Relaxed surfaces of TiPtAl (P63/mmc)

Miller indices refer to the conventional cell with roughly a = 4.4 Å, c = 5.4 Å. A slab's termination, or an adsorbate's site, needn't be the most stable one. Unless it was free, the lattice is the bulk crystal's, which may come from another functional.

A (11-20) slab (16 Al, 16 Pt and 16 Ti atoms), relaxed in RPBE:
48
Lattice="7.7365 0 0 0 10.9845 0 0 0 21.4" pbc="T T F"
Al 1.305 1.373 7.186
Al 6.432 4.119 7.186
Al 1.305 6.865 7.186
Al 6.432 9.611 7.186
Pt 6.369 1.373 7.413
Pt 1.368 4.119 7.413
Pt 6.369 6.865 7.413
Pt 1.368 9.611 7.413
Ti 3.868 0 7.459
Ti 3.868 2.746 7.459
Ti 3.868 5.492 7.459
Ti 3.868 8.238 7.459
Ti 0 0 9.48
Ti 0 2.746 9.48
Ti 0 5.492 9.48
Ti 0 8.238 9.48
Pt 2.562 1.373 9.617
Al 5.132 1.373 9.621
Al 2.604 4.119 9.621
Pt 5.174 4.119 9.617
Pt 2.562 6.865 9.617
Al 5.132 6.865 9.621
Al 2.604 9.611 9.621
Pt 5.174 9.611 9.617
Al 1.264 1.373 11.779
Pt 6.431 1.373 11.783
Pt 1.306 4.119 11.783
Al 6.473 4.119 11.779
Al 1.264 6.865 11.779
Pt 6.431 6.865 11.783
Pt 1.306 9.611 11.783
Al 6.473 9.611 11.779
Ti 3.868 0 11.92
Ti 3.868 2.746 11.92
Ti 3.868 5.492 11.92
Ti 3.868 8.238 11.92
Ti 0 0 13.941
Ti 0 2.746 13.941
Ti 0 5.492 13.941
Ti 0 8.238 13.941
Pt 2.501 1.373 13.987
Pt 5.236 4.119 13.987
Pt 2.501 6.865 13.987
Pt 5.236 9.611 13.987
Al 5.173 1.373 14.214
Al 2.563 4.119 14.214
Al 5.173 6.865 14.214
Al 2.563 9.611 14.214

A (11-20) slab with H added as an adsorbate (16 Al, 1 H, 16 Pt and 16 Ti atoms), relaxed in RPBE with the first 24 atoms held:
49
Lattice="7.7365 0 0 0 10.9845 0 0 0 21.4" pbc="T T F"
Al 1.305 1.373 5.936
Al 6.432 4.119 5.936
Al 1.305 6.865 5.936
Al 6.432 9.611 5.936
Ti 3.868 0 6.209
Pt 6.369 1.373 6.163
Ti 3.868 2.746 6.209
Pt 1.368 4.119 6.163
Ti 3.868 5.492 6.209
Pt 6.369 6.865 6.163
Ti 3.868 8.238 6.209
Pt 1.368 9.611 6.163
Ti 0 0 8.23
Ti 0 2.746 8.23
Ti 0 5.492 8.23
Ti 0 8.238 8.23
Pt 2.562 1.373 8.367
Al 5.132 1.373 8.371
Al 2.604 4.119 8.371
Pt 5.174 4.119 8.367
Pt 2.562 6.865 8.367
Al 5.132 6.865 8.371
Al 2.604 9.611 8.371
Pt 5.174 9.611 8.367
Al 1.263 1.363 10.531
Pt 6.439 1.376 10.532
Pt 1.302 4.119 10.536
Al 6.468 4.119 10.53
Al 1.263 6.876 10.531
Pt 6.439 6.862 10.532
Pt 1.316 9.611 10.541
Al 6.477 9.611 10.534
Ti 3.867 2.748 10.66
Ti 3.867 5.49 10.66
Ti 3.872 8.243 10.671
Ti 3.872 10.98 10.671
Pt 2.487 1.387 12.74
Ti 7.731 2.744 12.687
Pt 5.223 4.119 12.745
Ti 7.731 5.495 12.687
Pt 2.487 6.852 12.74
Ti 0.03 8.258 12.729
Ti 0.03 10.965 12.729
Pt 5.221 9.611 12.757
Al 5.171 1.404 12.926
Al 5.171 6.834 12.926
Al 2.559 4.119 12.973
Al 2.597 9.611 12.977
H 6.722 9.611 13.837

A (11-20) slab with H added as an adsorbate (16 Al, 1 H, 16 Pt and 16 Ti atoms), relaxed in RPBE with the first 24 atoms held:
49
Lattice="7.7365 0 0 0 10.9845 0 0 0 21.4" pbc="T T F"
Al 1.305 1.373 5.936
Al 6.432 4.119 5.936
Al 1.305 6.865 5.936
Al 6.432 9.611 5.936
Ti 3.868 0 6.209
Pt 6.369 1.373 6.163
Ti 3.868 2.746 6.209
Pt 1.368 4.119 6.163
Ti 3.868 5.492 6.209
Pt 6.369 6.865 6.163
Ti 3.868 8.238 6.209
Pt 1.368 9.611 6.163
Ti 0 0 8.23
Ti 0 2.746 8.23
Ti 0 5.492 8.23
Ti 0 8.238 8.23
Pt 2.562 1.373 8.367
Al 5.132 1.373 8.371
Al 2.604 4.119 8.371
Pt 5.174 4.119 8.367
Pt 2.562 6.865 8.367
Al 5.132 6.865 8.371
Al 2.604 9.611 8.371
Pt 5.174 9.611 8.367
Al 1.282 1.375 10.535
Pt 6.437 1.374 10.539
Pt 1.304 4.127 10.532
Al 6.472 4.128 10.532
Al 1.25 6.867 10.534
Pt 6.418 6.866 10.536
Pt 1.304 9.604 10.532
Al 6.471 9.61 10.533
Ti 3.861 8.212 10.648
Ti 3.865 2.788 10.676
Ti 3.858 5.519 10.652
Ti 3.861 10.945 10.679
Ti 0.019 2.759 12.673
Pt 5.213 4.126 12.731
Ti 7.728 5.5 12.705
Pt 2.504 6.862 12.743
Ti 7.722 8.23 12.699
Pt 5.204 9.604 12.732
Ti 0.023 10.969 12.675
Pt 2.535 1.367 12.757
Al 5.157 1.373 12.891
Al 2.548 4.121 12.966
Al 5.167 6.863 12.974
Al 2.545 9.595 12.971
H 6.834 1.371 13.75
